Relaxed structures: Cmc21 SrBi2Ta2O9(100) on Fd-3m Ge(100)

1 cell of SrBi2Ta2O9(100) on 2 of Ge(100), with [010] along [001]; the film is strained by +2.5% and +2.3% in the plane and −1.6% along its normal. The learned potential PET-MAD placed the film on the substrate, for up to three pairs of terminations. DFT then relaxed up to 6 Å on each side of the interface, with the rest of the substrate held and the rest of the film rigid, and the same atoms of each slab alone.

The strained slab of Cmc21 SrBi2Ta2O9(100) alone (8 Bi, 36 O, 4 Sr and 8 Ta atoms), relaxed in r2SCAN+rVV10:
56
Lattice="4.0008 4.0008 0 -4.0008 4.0008 0 0 0 38.4" pbc="T T F"
O -0.039 3.713 6.891
O -2.373 5.378 6.894
Bi 1.555 3.074 8.006
Bi -1.733 3.784 8.007
O 0.112 2.035 9.277
O -0.688 5.224 9.277
O 1.732 5.656 11.037
O -0.313 7.611 11.028
Ta -0.197 1.561 11.079
Ta -0.221 5.539 11.078
O -0.212 3.623 11.501
O -2.281 5.554 11.495
O -0.463 1.482 13.111
Sr -2.204 3.531 13.113
Sr 1.816 3.547 13.113
O -0.155 5.816 13.112
O -0.193 3.622 14.801
O -2.282 5.524 14.811
Ta -0.197 1.551 15.166
Ta -0.2 5.546 15.165
O 1.731 5.695 15.157
O -0.366 7.61 15.171
O -0.099 1.929 16.999
O -0.572 5.433 17.003
Bi 1.96 3.167 17.991
Bi -1.768 3.436 17.98
O -0.014 3.523 19.245
O -2.157 5.397 19.239
O 1.983 5.524 19.165
O -0.155 7.394 19.164
Bi -0.044 1.164 20.415
Bi 0.231 5.432 20.432
O -2.569 3.431 21.402
O 1.899 3.932 21.404
Ta -2.2 3.544 23.241
Ta 1.803 3.548 23.239
O -0.269 3.695 23.248
O -2.366 5.61 23.231
O 1.808 5.622 23.602
O -0.281 7.526 23.593
Sr -0.185 1.547 25.293
O 1.537 3.482 25.291
O -2.156 3.815 25.292
Sr -0.203 5.532 25.293
O 1.782 5.622 26.903
O -0.282 7.558 26.907
Ta -2.217 3.539 27.323
Ta 1.81 3.563 27.322
O -0.272 3.648 27.364
O -2.31 5.613 27.372
O -2.681 3.225 29.128
O 2.115 4.031 29.128
Bi -0.427 1.048 30.391
Bi 0.297 5.772 30.392
O 1.998 5.737 31.512
O -0.399 7.344 31.508
